Relaxed surfaces of MoW5 (Cmmm)

Miller indices refer to the conventional cell with roughly a = 4.5 Å, b = 9.5 Å, c = 4.5 Å. A slab's termination, or an adsorbate's site, needn't be the most stable one. Unless it was free, the lattice is the bulk crystal's, which may come from another functional.

A (001) slab (4 Mo and 20 W atoms), relaxed in r2SCAN+rVV10 with the first 12 atoms held:
24
Lattice="4.4669 0 0 -2.2334 4.738 0 0 0 30.3711" pbc="T T F"
W 2.233 0 11.836
W 0 1.579 11.836
W 2.233 3.159 11.836
Mo 0 0 14.069
W 2.233 1.579 14.069
W 0 3.159 14.069
W 2.233 0 16.302
W 0 1.579 16.302
W 2.233 3.159 16.302
Mo 0 0 18.535
W 2.233 1.579 18.535
W 0 3.159 18.535
W 2.233 0 7.429
W 0 1.581 7.44
W 2.233 3.157 7.44
Mo 0 0 9.592
W 2.233 1.578 9.593
W 0 3.16 9.593
W 2.233 0 20.776
W 0 1.579 20.779
W 2.233 3.159 20.779
Mo 0 0 22.943
W 2.233 1.584 22.924
W 0 3.154 22.924

A (131) slab (5 Mo and 25 W atoms), relaxed in r2SCAN+rVV10:
30
Lattice="6.3165 0 0 -1.5782 6.7001 0 0 0 23.6746" pbc="T T F"
W 3.153 2.242 7.449
W 4.745 4.462 7.448
W 0.001 6.699 7.447
Mo 3.159 6.694 7.425
W 0.005 2.235 7.45
W 1.574 4.464 7.452
W 1.579 2.234 9.601
W 4.739 2.231 9.599
Mo 0.001 4.466 9.602
W 3.159 4.468 9.602
W -1.577 6.699 9.594
W 1.579 6.699 9.593
W 4.737 0 11.836
W 0.001 2.233 11.837
Mo 3.159 2.233 11.837
W 1.581 4.466 11.839
W 4.738 4.467 11.838
W 0.002 6.699 11.836
Mo 0 0 14.073
W 1.579 2.235 14.076
W 4.739 2.232 14.074
W 0 4.467 14.081
W 3.16 4.468 14.082
W 1.58 6.698 14.072
W 1.573 0.004 16.226
W 4.743 0.002 16.222
W -0.004 2.231 16.224
W 3.164 2.224 16.225
Mo 1.58 4.472 16.25
W 4.738 4.467 16.228

A (110) slab (4 Mo and 20 W atoms), relaxed in r2SCAN+rVV10 with the first 10 atoms held:
24
Lattice="4.466 0 0 0 5.2381 0 0 0 30.2288" pbc="T T F"
W 2.233 4.761 12.084
W 0 0.953 12.757
W 2.233 2.381 13.431
W 0 3.809 14.104
W 2.233 0.001 14.778
Mo 0 1.429 15.451
W 2.233 2.857 16.124
W 0 4.286 16.798
W 2.233 0.477 17.471
W 0 1.905 18.144
Mo 0 0.083 7.586
W 2.233 1.436 8.164
W 0 2.887 8.759
W 2.233 4.26 9.329
W 0 0.488 10.053
W 2.233 1.893 10.718
Mo 0 3.338 11.392
W 2.233 3.332 18.838
Mo 0 4.773 19.515
W 2.233 0.942 20.163
W 0 2.404 20.923
W 2.233 3.787 21.486
W 0 5.232 22.07
W 2.233 1.347 22.621

A (130) slab (5 Mo and 25 W atoms), relaxed in r2SCAN+rVV10 with the first 12 atoms held:
30
Lattice="4.466 0 0 0 8.2063 0 0 0 26.3466" pbc="T T F"
W 2.233 0.911 11.238
W 2.233 3.648 11.24
W 2.233 6.383 11.239
W 0 1.824 12.529
Mo 0 4.559 12.528
W 0 7.294 12.528
W 2.233 0.001 13.819
W 2.233 2.736 13.818
W 2.233 5.471 13.817
Mo 0 0.912 15.107
W 0 3.647 15.107
W 0 6.383 15.108
Mo 0 3.586 7.522
W 0 6.311 7.542
W 0 0.814 7.563
W 2.233 4.535 8.644
W 2.233 7.268 8.646
W 2.233 1.795 8.66
Mo 0 0.021 9.95
W 0 2.759 9.941
W 0 5.488 9.949
W 2.233 1.801 16.396
W 2.233 4.535 16.402
W 2.233 7.271 16.393
W 0 0.019 17.701
W 0 2.762 17.702
Mo 0 5.498 17.709
W 2.233 0.978 18.804
W 2.233 3.707 18.811
W 2.233 6.456 18.8

A (331) slab (8 Mo and 40 W atoms), relaxed in r2SCAN+rVV10:
48
Lattice="5.2381 0 0 -1.9046 13.994 0 0 0 23.7669" pbc="T T F"
W 3.39 1.235 7.55
W 1.001 5.892 7.535
Mo 0.035 12.885 7.524
W -0.434 3.567 7.559
W 2.407 8.23 7.55
W -1.396 10.549 7.552
W 0.968 1.57 8.647
W 2.393 3.905 8.643
W 3.821 6.241 8.635
Mo 0.008 8.568 8.64
W 1.436 10.91 8.642
W 2.873 13.227 8.645
Mo -0.016 4.249 9.945
W 1.41 6.577 9.947
W 2.835 8.914 9.95
W -0.968 11.247 9.949
W 0.46 13.579 9.939
W 3.799 1.914 9.95
W 1.424 2.325 11.212
W 2.854 4.655 11.209
W 4.281 6.989 11.212
W 0.47 9.323 11.216
W 1.899 11.656 11.211
Mo 3.332 13.986 11.21
W 2.864 0.395 12.55
W 4.291 2.729 12.555
W 0.48 5.064 12.558
W 1.909 7.393 12.554
Mo 3.335 9.726 12.557
W -0.47 12.056 12.556
W 0.498 0.804 13.817
W 1.923 3.141 13.82
Mo 3.349 5.469 13.822
W -0.465 7.805 13.817
W 0.969 10.133 13.828
W 2.397 12.465 13.817
Mo 3.326 1.15 15.126
W 4.751 3.478 15.132
W 0.941 5.813 15.124
W 2.365 8.148 15.119
W 3.794 10.485 15.122
W -0.007 12.802 15.125
W 0.926 1.489 16.217
W 2.333 3.826 16.232
W 3.768 6.151 16.208
W -0.057 8.483 16.217
Mo 1.394 10.827 16.243
W 2.825 13.163 16.215
